Relaxed surfaces of VGeNi6 (P4/mmm)

Miller indices refer to the conventional cell with roughly a = 3.5 Å, c = 7.2 Å. A slab's termination, or an adsorbate's site, needn't be the most stable one. Unless it was free, the lattice is the bulk crystal's, which may come from another functional.

A (112) slab (6 Ge, 36 Ni and 6 V atoms), relaxed in r2SCAN:
48
Lattice="5.0004 0 0 0 8.63 0 0 0 24.7989" pbc="T T F"
Ni 0 2.877 7.292
Ge 2.5 2.862 7.293
Ni 1.237 5.067 7.324
Ni 3.763 5.067 7.324
Ni 0 7.173 7.31
Ni 1.228 0.693 7.364
Ni 3.772 0.693 7.364
V 2.5 7.209 7.411
V 0 5.733 9.26
Ni 2.5 5.714 9.319
Ni 1.249 7.842 9.341
Ni 3.751 7.842 9.341
Ge 0 1.438 9.384
Ni 2.5 1.381 9.356
Ni 1.255 3.591 9.359
Ni 3.746 3.591 9.359
Ni 1.247 6.394 11.344
Ni 3.754 6.394 11.344
Ni 1.256 2.163 11.41
Ni 3.744 2.163 11.41
Ni 0 4.281 11.371
V 2.5 4.282 11.389
Ni 0 8.605 11.39
Ge 2.5 8.596 11.411
V 0 2.838 13.41
Ni 2.5 2.838 13.427
Ni 1.244 4.956 13.389
Ni 3.756 4.956 13.389
Ni 2.5 7.145 13.409
Ge 0 7.154 13.388
Ni 1.253 0.725 13.455
Ni 3.747 0.725 13.455
Ni 1.245 3.528 15.44
Ni 3.755 3.528 15.44
Ni 0 5.739 15.443
Ge 2.5 5.681 15.415
Ni 0 1.406 15.48
V 2.5 1.386 15.539
Ni 1.251 7.908 15.458
Ni 3.75 7.908 15.458
Ni 1.272 6.426 17.435
Ni 3.728 6.426 17.435
V 0 8.54 17.388
Ni 1.263 2.052 17.475
Ni 3.737 2.052 17.475
Ni 2.5 4.242 17.507
Ge 0 4.257 17.506
Ni 2.5 8.577 17.488

A (001) slab (2 Ge, 12 Ni and 2 V atoms), relaxed in r2SCAN with the first 8 atoms held:
16
Lattice="3.5358 0 0 0 3.5358 0 0 0 26.8257" pbc="T T F"
Ni 1.768 0 10.71
Ni 0 1.768 10.71
Ni 0 0 12.512
Ge 1.768 1.768 12.512
Ni 1.768 0 14.314
Ni 0 1.768 14.314
V 0 0 16.029
Ni 1.768 1.768 16.029
Ni 1.768 0 7.352
Ni 0 1.768 7.352
V 0 0 8.982
Ni 1.768 1.768 8.981
Ni 1.768 0 17.755
Ni 0 1.768 17.755
Ge 1.768 1.768 19.458
Ni 0 0 19.61

A (100) slab (3 Ge, 18 Ni and 3 V atoms), relaxed in r2SCAN with the first 8 atoms held:
24
Lattice="3.5358 0 0 0 7.0337 0 0 0 23.3995" pbc="T T F"
V 0 0 10.816
Ni 1.768 1.715 10.816
Ni 0 3.517 10.816
Ni 1.768 5.319 10.816
Ni 1.768 0 12.584
Ni 0 1.715 12.584
Ge 1.768 3.517 12.584
Ni 0 5.319 12.584
V 0 0 7.335
Ni 1.768 1.705 7.343
Ni 0 3.517 7.334
Ni 1.768 5.328 7.343
Ni 1.768 0 9.014
Ni 0 1.693 9.049
Ni 0 5.341 9.049
Ge 1.768 3.517 9.057
Ni 0 3.517 14.296
Ni 1.768 1.728 14.359
Ni 1.768 5.305 14.359
V 0 0 14.456
Ni 1.768 0 16.06
Ni 0 1.85 16.083
Ge 1.768 3.517 16.116
Ni 0 5.184 16.083

A (114) slab (8 Ge, 48 Ni and 8 V atoms), relaxed in r2SCAN:
64
Lattice="5.0004 0 0 0 12.2265 0 0 0 25.9956" pbc="T T F"
Ni 1.252 2.212 7.379
Ni 3.749 2.212 7.379
Ni 2.5 4.159 8.026
V 0 4.094 8.147
Ni 0 10.128 8.068
Ge 2.5 10.37 8.052
Ni 1.223 0.035 8.691
Ni 3.777 0.035 8.691
Ni 1.272 6.112 8.797
Ni 3.728 6.112 8.797
Ni 2.5 8.241 9.116
V 2.5 2.042 9.336
Ge 0 8.118 9.336
Ni 0 1.999 9.418
Ni 1.25 4.005 10.154
Ni 3.75 4.005 10.154
Ni 1.249 10.189 10.187
Ni 3.751 10.189 10.187
V 0 12.198 10.826
Ni 2.5 12.189 10.824
Ni 0 6.02 10.874
Ge 2.5 6.075 10.905
Ni 1.256 1.962 11.528
Ni 3.744 1.962 11.528
Ni 1.253 8.117 11.512
Ni 3.747 8.117 11.512
Ge 0 4.026 12.322
Ni 2.5 4.035 12.312
Ni 0 10.11 12.312
V 2.5 10.13 12.305
Ni 1.252 12.127 12.946
Ni 3.749 12.127 12.946
Ni 1.248 6.104 13.05
Ni 3.752 6.104 13.05
Ni 0 1.969 13.683
Ge 2.5 1.978 13.674
V 0 8.101 13.69
Ni 2.5 8.12 13.684
Ni 1.244 4.042 14.467
Ni 3.756 4.042 14.467
Ni 1.247 10.113 14.483
Ni 3.753 10.113 14.483
Ge 0 12.156 15.091
Ni 2.5 12.211 15.121
Ni 0 6.041 15.171
V 2.5 6.033 15.169
Ni 1.25 1.999 15.842
Ni 3.75 1.999 15.842
Ni 1.251 8.041 15.809
Ni 3.749 8.041 15.809
Ni 2.5 4.005 16.577
V 0 3.962 16.66
Ge 2.5 10.113 16.659
Ni 0 9.989 16.88
Ni 1.228 12.119 17.198
Ni 3.772 12.119 17.198
Ni 1.277 5.969 17.305
Ni 3.723 5.969 17.305
V 2.5 1.91 17.849
Ge 0 7.861 17.943
Ni 2.5 8.103 17.928
Ni 0 1.845 17.969
Ni 1.248 3.792 18.617
Ni 3.752 3.792 18.617

A (213) slab (8 Ge, 48 Ni and 8 V atoms), relaxed in r2SCAN with the first 24 atoms held:
64
Lattice="7.9063 0 0 -1.5813 8.4839 0 0 0 24.9992" pbc="T T F"
Ni 3.163 7.169 10.557
Ge 5.534 1.063 10.861
V 4.744 5.305 10.861
Ni 6.325 3.441 11.164
Ni 5.534 7.611 11.213
Ni 0 1.505 11.516
Ni -0.791 5.747 11.516
Ni 0.791 3.883 11.82
Ni 0 8.053 11.868
Ge 2.372 1.947 12.172
V 1.581 6.189 12.172
Ni 3.953 0.011 12.524
Ni 3.163 4.325 12.475
Ni 4.744 2.389 12.827
Ni 3.953 6.631 12.827
Ni 5.534 4.767 13.131
Ni 6.325 0.453 13.179
Ge 7.116 2.831 13.483
V 6.325 7.073 13.483
Ni 0.791 0.895 13.835
Ni 0 5.209 13.786
Ni 1.581 3.273 14.138
Ni 0.791 7.515 14.138
Ni 2.372 5.651 14.442
Ni -0.701 4.969 7.466
Ni 0.895 3.159 7.679
Ni 0.095 7.266 7.736
Ni 1.652 5.412 7.943
Ni 2.354 1.148 8.023
Ge 2.4 7.757 8.226
V 3.129 3.517 8.35
Ni 4.741 1.67 8.592
Ni 3.99 5.845 8.605
Ni 5.496 3.98 8.87
Ni 4.701 8.227 8.874
Ni 7.087 2.107 9.192
Ni 6.287 6.297 9.243
Ge 0.705 0.167 9.485
V 0.012 4.418 9.51
Ni 1.573 2.528 9.898
Ni 0.797 6.714 9.951
Ni 3.177 0.632 10.214
Ni 2.383 4.866 10.201
Ni 3.953 3.001 10.528
Ni 3.147 1.348 14.473
Ge 3.96 3.753 14.749
V 3.13 7.985 14.825
Ni 5.55 1.811 15.11
Ni 4.747 6.084 15.074
Ni 5.555 8.407 15.426
Ni 6.414 4.133 15.582
Ni 0.017 2.209 15.838
Ni -0.764 6.491 15.79
V 1.59 0.341 16.125
Ge 0.82 4.607 16.112
Ni 2.383 2.674 16.396
Ni 1.58 7.009 16.416
Ni 3.944 0.836 16.747
Ni 3.117 5.036 16.757
Ni 4.695 3.145 16.992
Ni 3.886 7.441 17.001
V 6.265 1.211 17.214
Ge 5.422 5.525 17.339
Ni 6.229 7.854 17.594

A (223) slab (10 Ge, 60 Ni and 10 V atoms), relaxed in r2SCAN with the first 32 atoms held:
80
Lattice="5.0004 0 0 2.5002 15.9421 0 0 0 25.2947" pbc="T T F"
Ni 2.5 6.207 10.589
V 5 6.207 10.589
Ni 1.25 4.105 10.885
Ni 3.75 4.105 10.885
Ni 2.5 1.927 11.141
Ge 5 1.927 11.141
Ni 3.75 15.691 11.396
Ni 6.25 15.691 11.396
V 2.5 13.59 11.692
Ni 5 13.59 11.692
Ni 3.75 11.488 11.989
Ni 6.25 11.488 11.989
Ge 2.5 9.31 12.244
Ni 5 9.31 12.244
Ni 1.25 7.132 12.499
Ni 3.75 7.132 12.499
V 2.5 5.03 12.795
Ni 5 5.03 12.795
Ni 1.25 2.929 13.092
Ni 3.75 2.929 13.092
Ge 2.5 0.751 13.347
Ni 5 0.751 13.347
Ni 3.75 14.515 13.602
Ni 6.25 14.515 13.602
Ni 2.5 12.413 13.899
V 5 12.413 13.899
Ni 3.75 10.312 14.195
Ni 6.25 10.312 14.195
Ni 2.5 8.134 14.45
Ge 5 8.134 14.45
Ni 1.25 5.956 14.705
Ni 3.75 5.956 14.705
Ni 5 15.829 7.377
V 2.5 15.784 7.453
Ni 3.757 13.79 7.609
Ni 6.244 13.79 7.609
Ge 2.5 11.634 7.824
Ni 5 11.623 7.825
Ni 3.773 9.499 8.166
Ni 6.227 9.499 8.166
Ni 5 7.382 8.416
V 2.5 7.43 8.482
Ni 1.236 5.327 8.69
Ni 3.764 5.327 8.69
Ge 2.5 3.162 8.912
Ni 5 3.185 8.905
Ni 1.245 1.008 9.138
Ni 3.755 1.008 9.138
V 5 14.804 9.439
Ni 2.5 14.797 9.482
Ni 3.747 12.657 9.798
Ni 6.254 12.657 9.798
Ni 2.5 10.462 10.041
Ge 5 10.524 10.071
Ni 3.749 8.31 10.319
Ni 6.252 8.31 10.319
Ni 2.5 3.873 15.014
V 5 3.854 15.077
Ni 1.251 1.769 15.279
Ni 3.75 1.769 15.279
Ge 2.5 15.504 15.502
Ni 5 15.543 15.539
Ni 3.757 13.347 15.774
Ni 6.244 13.347 15.774
Ni 5 11.171 16.132
V 2.5 11.204 16.154
Ni 3.76 9.094 16.357
Ni 6.241 9.094 16.357
Ni 5 6.929 16.671
Ge 2.5 6.956 16.668
Ni 1.239 4.774 16.918
Ni 3.762 4.774 16.918
V 2.5 2.655 17.116
Ni 5 2.702 17.206
Ni 1.22 0.567 17.417
Ni 3.781 0.567 17.417
Ni 2.5 14.345 17.722
Ge 5 14.413 17.758
Ni 3.754 12.259 17.885
Ni 6.247 12.259 17.885

A (223) slab (10 Ge, 60 Ni and 10 V atoms), relaxed in r2SCAN with the first 32 atoms held:
80
Lattice="5.0004 0 0 2.5002 15.9421 0 0 0 25.3356" pbc="T T F"
Ge 2.5 9.31 10.589
Ni 5 9.31 10.589
Ni 1.25 7.132 10.845
Ni 3.75 7.132 10.845
V 2.5 5.03 11.141
Ni 5 5.03 11.141
Ni 1.25 2.929 11.437
Ni 3.75 2.929 11.437
Ge 2.5 0.751 11.692
Ni 5 0.751 11.692
Ni 3.75 14.515 11.948
Ni 6.25 14.515 11.948
Ni 2.5 12.413 12.244
V 5 12.413 12.244
Ni 3.75 10.312 12.54
Ni 6.25 10.312 12.54
Ni 2.5 8.134 12.795
Ge 5 8.134 12.795
Ni 1.25 5.956 13.051
Ni 3.75 5.956 13.051
Ni 2.5 3.854 13.347
V 5 3.854 13.347
Ni 1.25 1.752 13.643
Ni 3.75 1.752 13.643
Ge 2.5 15.517 13.899
Ni 5 15.517 13.899
Ni 3.75 13.338 14.154
Ni 6.25 13.338 14.154
V 2.5 11.237 14.45
Ni 5 11.237 14.45
Ni 3.75 9.135 14.746
Ni 6.25 9.135 14.746
Ge 2.5 2.977 7.392
Ni 5 2.999 7.361
Ni 1.222 0.887 7.632
Ni 3.778 0.887 7.632
Ni 2.5 14.705 7.838
V 5 14.779 7.929
Ni 3.739 12.644 8.126
Ni 6.262 12.644 8.126
Ni 2.5 10.489 8.363
Ge 5 10.477 8.36
Ni 3.733 8.341 8.693
Ni 6.268 8.341 8.693
Ni 2.5 6.237 8.944
V 5 6.266 9.008
Ni 1.254 4.138 9.184
Ni 3.746 4.138 9.184
Ni 2.5 1.88 9.541
Ge 5 1.947 9.543
Ni 3.747 15.664 9.765
Ni 6.254 15.664 9.765
V 2.5 13.576 9.963
Ni 5 13.559 10.027
Ni 3.75 11.468 10.337
Ni 6.251 11.468 10.337
Ge 2.5 6.935 14.964
Ni 5 6.99 14.994
Ni 1.248 4.805 15.252
Ni 3.753 4.805 15.252
Ni 5 2.71 15.548
V 2.5 2.693 15.615
Ni 1.249 0.573 15.792
Ni 3.751 0.573 15.792
Ge 5 14.226 16.161
Ni 2.5 14.268 16.213
Ni 3.728 12.099 16.355
Ni 6.272 12.099 16.355
Ni 2.5 10.036 16.644
V 5 10.017 16.579
Ni 1.271 7.918 16.884
Ni 3.729 7.918 16.884
Ni 2.5 5.788 17.219
Ge 5 5.792 17.225
Ni 1.262 3.637 17.453
Ni 3.739 3.637 17.453
V 5 1.507 17.62
Ni 2.5 1.587 17.735
Ni 3.761 15.453 17.921
Ni 6.24 15.453 17.921

A (312) slab (10 Ge, 60 Ni and 10 V atoms), relaxed in r2SCAN:
80
Lattice="8.63 0 0 2.8354 9.5625 0 0 0 24.1763" pbc="T T F"
Ni 2.15 0.585 7.439
Ni 6.572 0.654 7.444
Ge 2.914 2.973 7.417
Ni 7.802 5.437 7.413
Ni 4.322 7.792 7.404
Ni 8.578 7.856 7.429
V 7.164 2.99 7.488
Ni 3.465 5.34 7.46
Ni 4.364 1.265 8.207
Ni 8.638 1.349 8.325
Ni 5.088 3.693 8.317
Ni 9.389 3.721 8.268
V 5.695 6.111 8.315
Ge 10.002 6.142 8.284
Ni 10.829 8.509 8.295
Ni 6.427 8.422 8.353
Ni 7.211 4.34 9.412
Ni 3.564 6.718 9.449
V 4.274 9.095 9.401
Ni 2.128 1.937 9.466
Ni 6.463 1.991 9.467
Ni 2.916 4.303 9.539
Ni 7.812 6.714 9.487
Ge 8.573 9.141 9.465
V 8.648 2.619 10.434
Ni 5.108 5.044 10.449
Ni 10.042 7.433 10.419
Ni 3.586 0.216 10.479
Ni 7.955 0.246 10.478
Ge 4.316 2.589 10.511
Ni 9.334 5.002 10.476
Ni 5.709 7.403 10.488
Ni 6.528 3.308 11.546
Ni 1.441 0.842 11.567
Ni 5.773 0.877 11.608
Ni 2.084 3.213 11.601
Ge 2.863 5.66 11.586
V 7.195 5.655 11.589
Ni 3.578 8.04 11.58
Ni 7.845 8.037 11.573
Ni 3.551 1.492 12.63
Ni 7.995 1.587 12.576
Ni 4.306 3.923 12.568
Ni 8.638 3.958 12.609
Ni 5.069 6.325 12.603
Ni 9.336 6.322 12.596
V 5.719 8.707 12.587
Ge 10.051 8.703 12.591
V 1.43 2.181 13.742
Ge 5.763 2.211 13.666
Ni 2.124 4.554 13.698
Ni 6.493 4.584 13.698
Ni 7.205 6.959 13.688
Ni 7.806 9.319 13.728
Ni 3.581 9.361 13.701
Ni 2.872 6.93 13.758
Ni 7.163 0.497 14.638
Ni 3.616 2.809 14.709
Ni 7.951 2.863 14.71
Ge 4.341 5.222 14.711
Ni 5.102 7.649 14.689
Ni 9.35 7.644 14.728
Ni 2.868 0.46 14.765
V 8.64 5.268 14.775
Ni 6.488 5.941 15.823
Ni 0.689 1.079 15.908
Ni 4.99 1.107 15.86
Ni 1.441 3.451 15.851
Ni 2.085 5.853 15.881
Ge 2.912 8.221 15.892
V 7.22 8.252 15.861
Ni 5.714 3.535 15.969
V 2.914 1.81 16.688
Ni 3.507 4.146 16.732
Ni 7.928 4.215 16.737
Ni 4.336 6.507 16.748
Ni 9.45 9.023 16.716
Ge 7.165 1.827 16.76
Ni 8.592 6.57 16.772
Ni 5.112 8.926 16.763

A (113) slab (12 Ge, 72 Ni and 12 V atoms), relaxed in r2SCAN:
96
Lattice="5.0004 0 0 0 20.5652 0 0 0 24.8214" pbc="T T F"
Ni 2.5 0.634 7.413
Ge 0 0.857 7.376
Ni 1.284 2.833 7.786
Ni 3.716 2.833 7.786
Ni 1.244 13.164 7.804
Ni 3.756 13.164 7.804
Ni 2.5 4.895 8.181
Ni 0 15.194 8.155
V 0 4.857 8.257
V 2.5 15.136 8.285
Ni 1.271 6.949 8.642
Ni 3.729 6.949 8.642
Ni 1.229 17.246 8.643
Ni 3.772 17.246 8.643
Ni 0 19.42 8.684
Ge 2.5 19.327 8.905
Ge 0 9.077 8.971
Ni 2.5 9.061 8.997
Ni 1.255 11.174 9.395
Ni 3.746 11.174 9.395
Ni 1.25 0.94 9.505
Ni 3.75 0.94 9.505
V 2.5 3.047 9.827
Ni 2.5 13.209 9.843
V 0 13.286 9.774
Ni 0 3.015 9.87
Ni 1.247 5.089 10.282
Ni 3.753 5.089 10.282
Ni 1.252 15.336 10.273
Ni 3.749 15.336 10.273
Ni 0 7.211 10.72
Ni 2.5 17.449 10.707
Ge 0 17.508 10.73
Ge 2.5 7.251 10.765
Ni 1.247 19.623 11.067
Ni 3.753 19.623 11.067
Ni 1.245 9.368 11.161
Ni 3.755 9.368 11.161
Ni 0 11.439 11.524
V 2.5 11.44 11.53
V 0 1.162 11.617
Ni 2.5 1.155 11.607
Ni 1.25 13.514 11.949
Ni 3.75 13.514 11.949
Ni 1.25 3.24 11.977
Ni 3.75 3.24 11.977
Ge 0 5.401 12.416
Ni 2.5 5.394 12.414
Ni 0 15.675 12.407
Ge 2.5 15.668 12.406
Ni 1.25 17.829 12.844
Ni 3.75 17.829 12.844
Ni 1.25 7.555 12.872
Ni 3.75 7.555 12.872
Ni 0 19.914 13.214
V 2.5 19.907 13.205
V 0 9.63 13.291
Ni 2.5 9.63 13.297
Ni 1.255 11.702 13.66
Ni 3.745 11.702 13.66
Ni 1.253 1.446 13.754
Ni 3.747 1.446 13.754
Ni 0 3.621 14.115
Ge 2.5 3.561 14.091
Ge 0 13.818 14.056
Ni 2.5 13.858 14.101
Ni 1.249 5.733 14.548
Ni 3.752 5.733 14.548
Ni 1.253 15.98 14.539
Ni 3.748 15.98 14.539
V 2.5 7.783 15.047
Ni 0 7.86 14.979
V 0 18.022 14.994
Ni 2.5 18.054 14.952
Ni 1.25 20.129 15.317
Ni 3.75 20.129 15.317
Ni 1.246 9.895 15.426
Ni 3.755 9.895 15.426
Ni 0 12.008 15.824
Ge 0 1.742 15.916
Ge 2.5 11.993 15.85
Ni 2.5 1.65 16.138
Ni 1.272 3.823 16.179
Ni 3.729 3.823 16.179
Ni 1.229 14.121 16.179
Ni 3.771 14.121 16.179
V 0 5.933 16.536
Ni 0 16.175 16.64
V 2.5 16.213 16.564
Ni 2.5 5.876 16.667
Ni 1.256 7.905 17.018
Ni 3.745 7.905 17.018
Ni 1.216 18.237 17.035
Ni 3.785 18.237 17.035
Ge 2.5 20.212 17.445
Ni 0 20.435 17.408

A (113) slab (6 Ge, 36 Ni and 6 V atoms), relaxed in r2SCAN with the first 20 atoms held:
48
Lattice="5.0004 0 0 2.5002 10.2826 0 0 0 24.3622" pbc="T T F"
Ge 2.5 7.217 10.241
Ni 5 7.217 10.241
Ni 3.75 9.361 10.7
Ni 6.25 9.361 10.7
Ni 2.5 1.164 11.096
V 5 1.164 11.096
Ni 1.25 3.249 11.492
Ni 3.75 3.249 11.492
Ni 2.5 5.393 11.952
Ge 5 5.393 11.952
Ni 3.75 7.538 12.411
Ni 6.25 7.538 12.411
Ni 2.5 9.623 12.807
V 5 9.623 12.807
Ni 1.25 1.425 13.203
Ni 3.75 1.425 13.203
Ge 2.5 3.57 13.662
Ni 5 3.57 13.662
Ni 3.75 5.714 14.121
Ni 6.25 5.714 14.121
Ni 1.257 2.878 7.355
Ni 3.743 2.878 7.355
Ni 2.5 4.911 7.693
V 5 4.848 7.829
Ni 3.738 6.958 8.152
Ni 6.263 6.958 8.152
Ni 2.5 9.068 8.528
Ge 5 9.096 8.514
Ni 1.244 0.902 8.959
Ni 3.756 0.902 8.959
V 2.5 3.014 9.326
Ni 5 2.945 9.394
Ni 1.247 5.078 9.816
Ni 3.753 5.078 9.816
Ni 5 7.797 14.523
V 2.5 7.755 14.562
Ni 3.746 9.883 14.883
Ni 6.255 9.883 14.883
Ge 5 1.763 15.418
Ni 2.5 1.691 15.611
Ni 1.269 3.857 15.748
Ni 3.732 3.857 15.748
V 5 5.961 16.145
Ni 2.5 5.922 16.222
Ni 3.717 7.992 16.603
Ni 6.284 7.992 16.603
Ge 5 9.985 16.993
Ni 2.5 10.191 16.969

A (212) slab (8 Ge, 48 Ni and 8 V atoms), relaxed in r2SCAN with the first 24 atoms held:
64
Lattice="7.9063 0 0 1.5813 7.712 0 0 0 25.412" pbc="T T F"
Ni 4.744 0.705 10.885
V 3.163 2.594 10.903
Ni 1.581 4.482 10.921
Ni 7.906 6.45 10.903
Ni 7.116 1.03 11.607
Ni 5.534 2.918 11.624
Ni 3.953 4.806 11.642
Ge 2.372 6.774 11.624
Ni 1.581 1.354 12.328
V 7.906 3.242 12.345
Ni 4.744 7.098 12.345
Ni 6.325 5.131 12.363
Ni 3.953 1.678 13.049
Ni 2.372 3.566 13.067
Ni 8.697 5.455 13.084
Ge 7.116 7.422 13.067
Ni 7.906 0.035 13.788
Ni 6.325 2.002 13.77
V 4.744 3.891 13.788
Ni 3.163 5.779 13.805
Ge 2.372 0.359 14.509
Ni 0.791 2.326 14.491
Ni 7.116 4.215 14.509
Ni 5.534 6.103 14.527
Ni 7.153 1.013 7.407
Ni 5.564 2.898 7.416
Ge 4.021 4.862 7.413
Ni 2.377 6.669 7.454
Ni 7.895 3.184 8.021
Ni 6.323 5.131 8.043
V 1.511 1.246 8.118
Ni 4.755 7.118 8.063
Ni 3.915 1.619 8.72
Ni 2.374 3.57 8.667
Ge 8.64 5.438 8.698
Ni 7.082 7.412 8.713
V 6.321 1.93 9.411
Ni 7.891 0.021 9.482
Ni 4.723 3.83 9.513
Ni 3.19 5.833 9.524
Ni 2.371 0.399 10.178
Ni 0.803 2.282 10.156
Ni 7.109 4.152 10.216
Ge 5.544 6.123 10.21
Ni 4.734 0.67 15.238
Ni 3.152 2.626 15.215
Ni 7.892 6.439 15.234
V 1.557 4.54 15.278
Ge 7.137 1.059 15.905
Ni 5.528 2.976 15.881
Ni 3.959 4.865 15.938
Ni 2.391 6.773 15.912
Ni 7.877 3.308 16.693
V 6.315 5.16 16.721
Ni 4.72 7.069 16.712
Ni 1.585 1.312 16.823
Ni 2.333 3.632 17.341
Ge 3.89 1.6 17.412
Ni 8.691 5.496 17.375
Ni 7.073 7.343 17.356
V 3.092 5.839 17.914
Ni 9.368 7.693 17.95
Ni 6.183 1.907 17.963
Ni 4.695 3.901 17.962
